Relaxed structures from a DFT study of an O vacancy near the interface of orthorhombic HfO2(100) on amorphous SiO2

They can include metastable forms and reference structures, such as a clean host or a free molecule. Learned potentials proposed many of the starting structures, and made any amorphous part.

A reaction's end (HHf50O173Si37, charge +1), relaxed in HSE06:
261
Lattice="11.2608 0 0 0.0512 11.2991 0 0 0 25.829" pbc="T T T"
O 9.64 7.969 0.003
O 11.16 10.224 0.037
O 6.712 1.078 0.148
O 2.866 6.013 0.145
O 4.933 7.649 0.21
O 9.271 1.907 0.291
O 0.336 6.762 0.313
O 7.235 8.845 0.263
O 4.864 4.143 0.425
O 2.443 10.919 0.38
Hf 2.4 1.833 0.935
Hf 9.075 4.111 0.942
Hf 1.086 4.957 0.941
Hf 3.542 9.289 1.068
Hf 11.249 8.569 1.177
Hf 5.88 2.789 1.349
Hf 4.614 5.878 1.267
Hf 6.803 10.684 1.251
Hf 10.422 0.607 1.424
Hf 8.191 7.377 1.392
O 4.221 1.602 1.785
O 10.865 3.701 1.844
O 8.754 10.706 1.752
O 6.547 6.187 1.874
O 1.85 8.428 1.889
O 0.94 1.09 2.443
O 7.67 3.321 2.416
O 2.015 3.388 2.433
O 5.315 10.055 2.398
O 9.884 7.903 2.544
O 3.217 5.564 2.644
O 8.852 5.589 2.571
O 4.151 7.88 2.635
O 6.464 1.013 2.722
O 10.994 10.188 2.667
O 0.722 6.12 2.935
O 5.296 3.986 3.036
O 7.479 8.637 2.985
O 3.017 10.683 3.021
O 9.768 1.622 3.109
Hf 4.591 0.507 3.587
Hf 0.262 2.834 3.596
Hf 7.029 5.092 3.628
Hf 2.414 7.293 3.591
Hf 9.236 9.658 3.692
Hf 5.632 8.556 3.948
Hf 7.921 1.808 4.005
Hf 3.424 4.052 3.994
Hf 10.267 6.276 3.996
Hf 1.26 10.833 3.964
O 3.495 1.96 4.468
O 10.312 4.224 4.52
O 5.807 6.5 4.476
O 1.256 8.749 4.498
O 8.077 11.058 4.531
O 0.516 1.281 5.011
O 7.28 3.557 5.048
O 9.537 8.073 5.035
O 5.05 10.317 5.016
O 2.745 5.799 5.094
O 1.675 3.531 5.21
O 8.439 5.806 5.194
O 3.93 8.049 5.238
O 10.674 10.338 5.245
O 6.165 1.293 5.313
O 4.66 4.247 5.713
O 0.177 6.513 5.712
O 6.927 8.794 5.675
O 2.458 11.043 5.714
O 9.133 2.027 5.751
Hf 4.561 6.314 6.244
Hf 0.073 8.596 6.233
Hf 2.299 1.786 6.25
Hf 9.073 4.073 6.265
Hf 6.835 10.847 6.255
Hf 10.319 0.629 6.583
Hf 5.841 2.868 6.639
Hf 1.356 5.108 6.621
Hf 8.094 7.397 6.563
Hf 3.639 9.636 6.589
O 6.405 6.212 7.102
O 1.906 8.531 7.13
O 4.111 1.748 7.201
O 10.896 3.963 7.167
O 8.639 10.803 7.174
O 0.823 1.135 7.572
O 9.866 7.936 7.617
O 5.398 10.205 7.647
O 7.612 3.431 7.698
O 3.138 5.638 7.654
O 8.759 5.671 7.817
O 4.257 7.943 7.837
O 10.994 10.174 7.802
O 1.982 3.375 7.911
O 6.499 1.156 7.954
O 0.766 6.247 8.324
O 7.507 8.541 8.312
O 9.744 1.752 8.424
O 5.25 3.955 8.406
O 3.072 10.787 8.355
Hf 2.478 7.384 8.825
Hf 4.724 0.632 8.924
Hf 0.178 2.885 8.915
Hf 6.935 5.197 8.868
Hf 9.206 9.699 8.858
Hf 1.216 10.803 9.099
Hf 10.177 6.421 9.164
Hf 5.702 8.669 9.235
Hf 7.904 1.911 9.321
Hf 3.425 4.009 9.297
O 5.689 6.591 9.657
O 1.241 8.75 9.662
O 10.326 4.37 9.851
O 3.547 1.948 9.996
O 8.27 11.216 9.973
O 0.65 1.231 10.075
O 2.747 5.79 10.203
O 9.559 8.141 10.194
O 5.079 10.409 10.264
O 7.284 3.696 10.376
O 8.395 5.949 10.368
O 10.696 10.338 10.36
O 3.846 8.148 10.488
O 6.176 1.427 10.596
O 1.617 3.524 10.6
O 6.965 8.933 10.922
O 4.658 4.287 11.021
O 0.097 6.638 10.996
O 9.117 2.207 11.14
O 2.251 10.82 11.07
Hf 4.467 6.351 11.385
Hf 0.232 8.691 11.445
Hf 2.155 1.578 11.47
Hf 9.007 4.265 11.473
Hf 9.924 0.407 11.655
Hf 6.702 10.912 11.654
Hf 1.24 5.261 11.794
Hf 8.218 7.546 11.785
Hf 3.422 9.46 12.016
Hf 5.9 3.037 12.061
O 6.372 6.35 12.113
O 10.819 4.009 12.498
O 0.276 1.491 12.572
O 8.424 11.044 12.587
O 3.024 5.783 12.772
O 9.881 8.187 12.809
O 3.354 0.934 13.01
O 8.759 5.805 12.951
O 10.985 10.309 12.953
O 6.027 1.248 13.079
O 4.597 7.735 13.078
O 5.103 10.344 13.064
O 1.884 3.281 13.239
O 7.441 3.809 13.186
Si 0.272 2.876 13.38
O 4.51 3.372 13.526
Si 6.083 7.233 13.509
O 7.268 8.276 13.48
Si 4.742 0.507 13.75
O 0.826 5.904 13.711
Si 10.268 9.256 13.976
Si 7.786 5.163 14.105
Si 2.31 6.112 14.249
O 2.585 9.887 14.177
H 2.269 10.8 14.226
Si 3.156 3.495 14.35
O 6.451 6.022 14.564
O 10.982 2.666 14.832
O 0.265 8.625 14.782
O 2.903 4.889 15.123
O 2.6 7.456 15.095
O 9.155 9.586 15.091
Si 1.793 8.833 15.2
O 4.714 0.66 15.378
O 8.656 4.993 15.448
O 2.835 2.351 15.453
O 0.407 0.29 15.94
Si 11.027 1.76 16.166
Si 4.08 1.83 16.346
O 9.464 7.35 16.423
O 5.031 3.147 16.489
O 9.485 1.53 16.574
Si 9.148 8.933 16.593
Si 9.367 5.763 16.696
O 1.746 9.479 16.683
O 10.767 5.01 17.009
Si 0.533 10.466 17.14
O 0.551 2.635 17.267
O 7.467 3.057 17.251
O 7.729 9.147 17.382
O 10.388 9.676 17.352
Si 6.016 3.575 17.701
O 3.656 1.392 17.848
Si 8.657 2.151 17.813
Si 11.039 3.807 18.078
O 6.071 5.146 18.102
O 8.601 5.554 18.083
O 0.814 0.007 18.474
O 9.692 3.083 18.647
O 8.022 0.942 18.651
Si 7.031 8.901 18.857
O 5.54 2.748 18.999
Si 7.302 5.797 18.973
O 5.422 9.045 19.147
O 7.273 7.368 19.243
Si 4.237 1.853 19.314
O 0.657 4.311 19.303
O 1.255 6.876 19.65
O 7.757 9.924 19.873
Si 8.4 0.072 19.952
O 0.545 9.344 20.012
Si 0.314 10.92 19.95
O 10.026 11.224 20.049
O 4.701 0.548 20.114
O 3.278 2.665 20.35
Si 1.147 5.416 20.341
O 7.438 5.061 20.394
O 3.06 8.694 20.385
Si 1.526 8.206 20.535
Si 4.663 8.772 20.578
O 2.617 5.092 20.887
O 0.982 0.441 21.116
O 7.952 0.89 21.241
O 5.064 4.35 21.184
O 5.183 7.429 21.318
Si 3.552 3.902 21.396
O 0.172 5.5 21.634
Si 4.674 0.18 21.694
Si 6.563 4.617 21.673
O 5.038 9.908 21.671
O 1.028 7.928 22.053
O 7.208 3.262 22.243
O 3.25 0.445 22.343
Si 7.22 1.669 22.409
Si 1.68 0.661 22.539
O 5.731 1.063 22.532
O 6.48 5.767 22.811
Si 0.432 6.607 22.794
Si 5.454 7.021 22.863
O 3.349 3.667 22.991
O 1.375 2.132 23.137
O 4.075 6.699 23.624
O 1.231 10.878 23.646
O 10.338 6.744 23.654
O 6.166 8.218 23.717
O 8.078 1.406 23.76
O 1.602 6.222 23.823
Si 2.5 2.845 24.103
Si 2.809 6.955 24.629
O 3.306 1.74 24.938
O 2.643 8.477 25.144
Si 10.139 6.425 25.243
Si 5.866 8.68 25.215
Si 1.142 11.064 25.229
Si 7.903 1.921 25.251
O 1.868 3.57 25.471
O 10.632 4.78 25.503
O 7.411 3.416 25.615
O 5.198 10.101 25.612
O 0.583 1.229 25.753
O 8.597 5.882 25.801
